Relaxed surfaces of BiTe (P-3m1)

Miller indices refer to the conventional cell with roughly a = 4.4 Å, c = 24.1 Å. A slab's termination, or an adsorbate's site, needn't be the most stable one. Unless it was free, the lattice is the bulk crystal's, which may come from another functional.

A (0001) slab (6 Bi and 6 Te atoms), relaxed in r2SCAN+rVV10:
12
Lattice="4.4224 0 0 -2.2112 3.8299 0 0 0 36.274" pbc="T T F"
Te 0 2.553 7.23
Bi 0 0 8.913
Te 2.211 1.277 10.951
Bi 0 2.553 12.959
Te 0 0 14.675
Bi 2.211 1.277 17.31
Bi 0 2.553 18.964
Te 0 0 21.599
Bi 2.211 1.277 23.315
Te 0 2.553 25.323
Bi 0 0 27.361
Te 2.211 1.277 29.044
